Relaxed surfaces of Sc2TeS (R3m)

Miller indices refer to the conventional cell with roughly a = 3.8 Å, c = 20.2 Å. A slab's termination, or an adsorbate's site, needn't be the most stable one. Unless it was free, the lattice is the bulk crystal's, which may come from another functional.

A (11-20) slab with S2 beyond the crystal's formula (14 S, 24 Sc and 12 Te atoms), relaxed in r2SCAN:
50
Lattice="6.5977 0 0 -2.1992 13.443 0 0 0 26.3276" pbc="T T F"
Te 4.462 1.762 7.073
S 4.442 5.471 7.568
S -0.248 11.969 7.61
Sc 0 0.013 7.811
Sc -0.332 3.927 7.862
Te 3.328 8.683 9.116
Sc 1.106 13.41 9.245
S 1.115 5.463 9.32
Te 1.192 1.997 9.352
Sc 3.398 3.987 9.355
Sc 5.426 6.693 9.476
Sc -1.236 10.738 9.548
S 3.251 12.134 9.476
Te 4.437 1.943 11.216
Sc 2.259 6.785 11.172
Te 0.049 8.706 11.201
Sc 0.069 0.014 11.34
Sc -0.013 3.997 11.258
S 4.385 5.402 11.32
Sc 2.277 10.661 11.283
S 0.079 12.151 11.28
Sc 3.329 0.059 13.164
Te 1.124 2.012 13.164
Sc 3.325 3.965 13.164
S 1.157 5.474 13.164
Sc -1.049 6.741 13.164
Te 3.37 8.675 13.164
Sc -1.068 10.707 13.164
S 3.305 12.123 13.164
Sc 0.069 0.014 14.987
S 4.385 5.402 15.007
Sc 2.277 10.661 15.045
S 0.079 12.151 15.048
Te 4.437 1.943 15.111
Sc -0.013 3.997 15.07
Te 0.049 8.706 15.126
Sc 2.259 6.785 15.156
Sc -1.236 10.738 16.78
Sc 5.426 6.693 16.851
S 3.251 12.134 16.852
Te 1.192 1.997 16.976
Sc 3.398 3.987 16.973
S 1.115 5.463 17.008
Sc 1.106 13.41 17.082
Te 3.328 8.683 17.211
Sc 0 0.013 18.517
Sc -0.332 3.927 18.466
S -0.248 11.969 18.718
S 4.442 5.471 18.76
Te 4.462 1.762 19.255

A (11-20) slab with STe beyond the crystal's formula (12 S, 22 Sc and 12 Te atoms), relaxed in r2SCAN:
46
Lattice="6.5977 0 0 -2.1992 13.443 0 0 0 26.3276" pbc="T T F"
Te 4.305 2.007 7.274
S -0.399 12.073 7.594
Sc 6.41 0.13 7.762
Te 3.496 8.504 8.954
Sc 3.192 0.059 9.198
Te 1.024 1.975 9.372
Sc 3.219 3.796 9.448
S 1.177 5.401 9.378
S 3.164 12.146 9.442
Sc -1.293 10.754 9.517
Sc -0.925 6.747 9.586
S 4.47 5.342 11.217
Sc 2.358 6.759 11.165
Te 0.115 8.72 11.225
S 0.047 12.148 11.249
Sc 0.037 0.01 11.327
Te 4.404 1.936 11.279
Sc 0.072 3.983 11.316
Sc 2.281 10.684 11.305
Te 1.142 1.968 13.164
Sc 3.373 3.967 13.164
S 1.223 5.476 13.164
Sc -1.031 6.685 13.164
Te 3.427 8.665 13.164
Sc -1.066 10.721 13.164
S 3.305 12.119 13.164
Sc 1.109 13.44 13.164
Sc 0.037 0.01 15
Te 4.404 1.936 15.048
Sc 0.072 3.983 15.011
Sc 2.281 10.684 15.023
S 4.47 5.342 15.111
Te 0.115 8.72 15.102
S 0.047 12.148 15.079
Sc 2.358 6.759 15.163
Sc -0.925 6.747 16.741
Sc -1.293 10.754 16.811
Sc 3.219 3.796 16.879
S 1.177 5.401 16.95
S 3.164 12.146 16.886
Te 1.024 1.975 16.956
Sc 3.192 0.059 17.129
Te 3.496 8.504 17.373
Sc 6.41 0.13 18.566
S -0.399 12.073 18.733
Te 4.305 2.007 19.054

A (11-20) slab with S4Sc2 beyond the crystal's formula (14 S, 22 Sc and 10 Te atoms), relaxed in r2SCAN:
46
Lattice="6.5977 0 0 -2.1992 13.443 0 0 0 28.2322" pbc="T T F"
S -0.052 11.942 7.734
Te 3.376 8.528 8.97
Sc 1.151 13.181 9.337
S 0.846 5.278 9.495
Sc -1.241 10.759 9.452
S 3.324 12.15 9.473
Sc 5.474 6.762 9.67
Te 4.398 1.975 10.964
Sc 2.207 6.74 11.113
Te 0.073 8.751 11.201
Sc 2.279 10.699 11.32
S 0.017 12.156 11.296
Sc -0.113 4.068 11.444
S 4.35 5.441 11.371
Sc 4.337 13.408 11.393
Sc 3.345 0.065 13.13
Te 1.144 2.001 13.105
S 1.173 5.474 13.14
Te 3.351 8.698 13.127
Sc 3.336 4.021 13.227
Sc -1.017 6.778 13.216
Sc -1.072 10.706 13.167
S 3.31 12.142 13.241
Sc 0.037 4.021 15.005
Sc 2.281 6.778 15.017
S 0.012 12.142 14.991
Sc 0.046 0.065 15.102
Te 4.443 2.001 15.127
S 4.471 5.474 15.092
Te 0.052 8.698 15.105
Sc 2.227 10.706 15.065
Sc 3.186 4.068 16.788
Sc 1.038 13.408 16.839
S 1.051 5.441 16.861
Sc -1.02 10.699 16.912
S 3.316 12.156 16.936
Te 3.372 8.751 17.031
Sc -1.092 6.74 17.119
Te 1.099 1.975 17.269
Sc 2.175 6.762 18.562
S 4.145 5.278 18.738
Sc 2.058 10.759 18.78
S 0.025 12.15 18.759
Sc -2.148 13.181 18.895
Te 0.077 8.528 19.262
S 3.246 11.942 20.498

A (11-20) slab (7 S, 14 Sc and 7 Te atoms), relaxed in r2SCAN:
28
Lattice="6.5977 0 0 2.1992 6.7215 0 0 0 26.3276" pbc="T T F"
Te 4.486 1.755 7.024
S 4.336 5.436 7.476
Sc 0.03 0.015 7.702
Sc 6.259 3.925 7.832
Sc 3.366 0.039 9.314
Te 1.171 1.973 9.324
Sc 3.352 3.984 9.372
S 7.698 5.375 9.397
Sc 0.004 0.007 11.24
Te 4.434 1.984 11.23
Sc 6.606 3.998 11.246
S 4.416 5.45 11.285
Sc 3.319 0.056 13.164
Te 1.114 1.988 13.164
Sc 3.312 3.977 13.164
S 7.705 5.439 13.164
S 4.416 5.45 15.043
Sc 0.004 0.007 15.088
Te 4.434 1.984 15.098
Sc 6.606 3.998 15.081
S 7.698 5.375 16.931
Sc 3.366 0.039 17.014
Te 1.171 1.973 17.003
Sc 3.352 3.984 16.955
Sc 6.259 3.925 18.496
Sc 0.03 0.015 18.626
S 4.336 5.436 18.852
Te 4.486 1.755 19.304

A (11-20) slab with S2 beyond the crystal's formula (9 S, 14 Sc and 7 Te atoms), relaxed in r2SCAN:
30
Lattice="6.5977 0 0 2.1992 6.7215 0 0 0 30.1368" pbc="T T F"
S 4.483 4.902 7.832
Te 1.091 1.915 9.073
Sc 5.337 6.574 9.274
Sc 3.053 4.013 9.496
S 7.652 5.544 9.488
Sc 0.053 0.134 11.249
Te 4.396 1.999 11.167
Sc 6.673 3.946 11.247
S 4.419 5.443 11.316
Sc 3.354 0.06 13.192
Te 1.143 2.014 13.174
Sc 3.318 4.007 13.172
S 7.736 5.468 13.152
Sc 0.034 0.046 15.068
Te 4.454 2.014 15.068
Sc 6.64 4.04 15.068
S 4.432 5.445 15.068
Sc 3.354 0.06 16.945
Te 1.143 2.014 16.962
Sc 3.318 4.007 16.964
S 7.736 5.468 16.985
S 4.419 5.443 18.821
Sc 0.053 0.134 18.888
Sc 6.673 3.946 18.89
Te 4.396 1.999 18.97
Sc 3.053 4.013 20.641
S 7.652 5.544 20.649
Sc 5.337 6.574 20.863
Te 1.091 1.915 21.064
S 4.483 4.902 22.305

A (11-20) slab with S4Sc2 beyond the crystal's formula (14 S, 22 Sc and 10 Te atoms), relaxed in r2SCAN:
46
Lattice="6.5977 0 0 -2.1992 13.443 0 0 0 26.3276" pbc="T T F"
S 4.349 5.138 7.617
S 0.102 11.656 7.796
Sc -0.158 4.033 7.984
Te 1.203 1.884 9.065
Te 3.301 8.671 9.07
Sc 1.027 13.226 9.312
S 1.094 5.581 9.36
Sc 5.351 6.673 9.452
Sc -1.292 10.739 9.498
S 3.313 12.253 9.482
Sc 3.185 4.076 9.555
Te 4.445 1.976 11.143
Sc 2.261 6.835 11.196
Te 0.021 8.722 11.173
Sc 0.063 0.068 11.328
Sc 0.025 4.025 11.257
Sc 2.301 10.67 11.261
S 0.044 12.141 11.317
S 4.398 5.445 11.364
Sc 3.364 0.08 13.164
Te 1.153 2.038 13.164
Sc 3.323 3.993 13.164
S 1.14 5.506 13.164
Sc -1.042 6.797 13.164
Te 3.352 8.721 13.164
Sc -1.09 10.711 13.164
S 3.322 12.162 13.164
Sc 0.063 0.068 15
S 4.398 5.445 14.963
S 0.044 12.141 15.01
Sc 0.025 4.025 15.071
Sc 2.261 6.835 15.132
Sc 2.301 10.67 15.067
Te 4.445 1.976 15.185
Te 0.021 8.722 15.155
Sc 3.185 4.076 16.772
Sc -1.292 10.739 16.83
S 3.313 12.253 16.846
Sc 5.351 6.673 16.875
S 1.094 5.581 16.968
Sc 1.027 13.226 17.016
Te 1.203 1.884 17.262
Te 3.301 8.671 17.257
Sc -0.158 4.033 18.343
S 0.102 11.656 18.532
S 4.349 5.138 18.71

A (11-20) slab with STe beyond the crystal's formula (8 S, 14 Sc and 8 Te atoms), relaxed in r2SCAN:
30
Lattice="6.5977 0 0 2.1992 6.7215 0 0 0 28.2322" pbc="T T F"
Te 4.329 1.803 7.152
S 4.102 5.469 7.483
Sc 6.485 0.144 7.743
Sc 3.267 0.039 9.157
Sc 3.338 3.898 9.261
Te 1.108 2.001 9.357
S 7.691 5.412 9.441
Te 4.434 1.949 11.227
S 4.47 5.393 11.193
Sc 0.094 0.006 11.314
Sc 6.649 3.959 11.323
Sc 3.362 3.968 13.132
Te 1.166 1.951 13.193
S 7.748 5.39 13.185
Sc 5.543 6.705 13.154
Te 4.465 1.951 15.04
S 4.449 5.39 15.047
Sc 6.661 3.968 15.101
Sc 2.244 6.705 15.078
Sc 3.393 0.006 16.919
Sc 3.35 3.959 16.909
Te 1.135 1.949 17.006
S 7.769 5.393 17.039
S 4.393 5.412 18.791
Te 4.407 2.001 18.875
Sc 6.636 3.898 18.971
Sc 6.566 0.039 19.075
Sc 3.186 0.144 20.489
S 7.401 5.469 20.749
Te 1.03 1.803 21.08

A (11-20) slab with S2Sc2 beyond the crystal's formula (12 S, 22 Sc and 10 Te atoms), relaxed in r2SCAN:
44
Lattice="6.5977 0 0 -2.1992 13.443 0 0 0 24.423" pbc="T T F"
Te 4.489 1.815 7.063
S 4.41 5.448 7.431
Sc 2.236 6.488 7.607
S -0.253 11.998 7.582
Sc -0.172 4.037 7.742
Sc 6.57 0.026 7.785
Te 3.286 8.688 9.089
Sc 1.112 13.441 9.219
Te 1.179 2.002 9.32
Sc 3.39 3.963 9.32
Sc 5.455 6.681 9.391
S 1.123 5.403 9.477
Sc -1.206 10.777 9.532
S 3.249 12.138 9.475
Te 4.435 1.974 11.21
Sc 2.244 6.78 11.227
Te 0.036 8.705 11.176
S 0.065 12.18 11.236
Sc 0.073 0.048 11.321
Sc 0.017 3.981 11.266
S 4.418 5.432 11.3
Sc 2.231 10.723 11.332
Sc 3.372 0.048 13.102
S 1.119 5.432 13.123
Sc -1.068 10.723 13.091
Te 1.136 1.974 13.213
Sc 3.316 3.981 13.157
Sc -1.055 6.78 13.196
Te 3.335 8.705 13.247
S 3.364 12.18 13.187
S 4.422 5.403 14.946
Sc 2.093 10.777 14.891
S -0.05 12.138 14.948
Sc 2.156 6.681 15.032
Te 4.478 2.002 15.103
Sc 0.091 3.963 15.103
Sc -2.187 13.441 15.204
Te -0.013 8.688 15.334
Sc 3.271 0.026 16.638
Sc 3.127 4.037 16.681
Sc 5.535 6.488 16.816
S 3.046 11.998 16.841
S 1.111 5.448 16.992
Te 1.19 1.815 17.36
